Relaxed structures: In0.3125Ga0.6875As0.25Sb0.75/AlAs0.125Sb0.875 on GaSb(001)

Each layer is strained to the substrate's lattice, and an alloy is one quasirandom cell.

A superlattice of the two layers (Al24As10Ga15In9Sb38), relaxed in r2SCAN:
96
Lattice="8.6394 0 0 0 8.6394 0 0 0 36.7185" pbc="T T T"
Ga 4.322 4.226 0.572
Ga 8.631 4.329 0.646
Ga 4.334 0.049 0.727
In 8.611 8.625 0.854
As 2.295 0.018 2.136
Sb 2.176 4.305 2.09
Sb 6.458 4.394 2.179
As 6.334 8.569 2.236
In 2.218 2.075 3.735
In 2.212 6.57 3.71
Ga 6.404 6.598 3.74
In 6.434 2.061 3.768
Sb 8.563 6.627 5.316
Sb 0.026 2.021 5.407
Sb 4.377 6.52 5.446
Sb 4.305 2.139 5.54
In 8.624 4.334 6.921
Ga 4.329 4.351 6.942
Ga 0.097 8.636 7.059
Ga 4.242 8.627 7.053
As 2.187 0.003 8.49
Sb 6.472 0.013 8.496
Sb 2.262 4.324 8.539
Sb 6.372 4.299 8.564
Ga 2.201 6.597 9.917
Ga 2.278 2.054 9.996
Ga 6.449 6.503 9.989
Ga 6.346 2.125 10.076
Sb 8.634 2.184 11.42
Sb 0.019 6.454 11.399
As 4.315 2.079 11.53
Sb 4.31 6.53 11.507
Ga 4.324 4.222 12.853
Ga 8.634 4.328 12.917
Ga 4.33 0.057 13.063
In 8.615 8.628 13.129
Sb 2.175 4.304 14.365
As 2.27 0.021 14.454
Sb 6.464 4.388 14.451
As 6.363 8.569 14.544
In 2.185 2.093 16.034
In 2.191 6.554 16.005
Ga 6.437 6.58 16.026
In 6.459 2.072 16.063
Sb 4.389 6.521 17.697
Sb 8.565 6.539 17.656
Sb 0.02 2.109 17.756
Sb 4.304 2.131 17.801
Al 8.625 4.333 19.176
Al 4.333 4.351 19.205
Al 0.097 8.635 19.335
Al 4.229 8.619 19.327
Sb 2.163 4.335 20.722
As 2.177 0.005 20.761
Sb 6.47 0.015 20.777
Sb 6.476 4.303 20.756
Al 2.251 2.076 22.213
Al 2.166 6.584 22.168
Al 6.373 2.159 22.335
Al 6.481 6.477 22.263
As 4.286 2.147 23.717
Sb 0.022 2.15 23.721
Sb 0.027 6.493 23.749
Sb 4.298 6.487 23.75
Al 4.315 0.11 25.181
Al 4.301 4.206 25.171
Al 0.003 0.012 25.279
Al 0.017 4.311 25.264
Sb 2.182 0.018 26.773
Sb 6.456 0.02 26.77
Sb 2.184 4.301 26.778
Sb 6.457 4.301 26.777
Al 6.484 2.144 28.35
Al 2.16 2.158 28.326
Al 2.175 6.48 28.302
Al 6.466 6.497 28.326
Sb 0.021 2.142 29.882
Sb 4.304 2.134 29.869
Sb 0.021 6.496 29.884
Sb 4.302 6.506 29.874
Al 0.011 4.301 31.413
Al 4.311 4.316 31.357
Al 0.117 0.019 31.481
Al 4.213 0.005 31.459
As 2.183 0.035 32.925
Sb 6.469 0.023 32.893
Sb 2.195 4.293 32.94
Sb 6.447 4.287 32.913
Al 2.185 6.595 34.309
Al 2.276 2.053 34.445
Al 6.464 6.487 34.384
Al 6.351 2.139 34.492
Sb 0.021 6.454 35.834
As 4.318 2.095 35.938
Sb 8.63 2.182 35.866
Sb 4.308 6.51 35.901
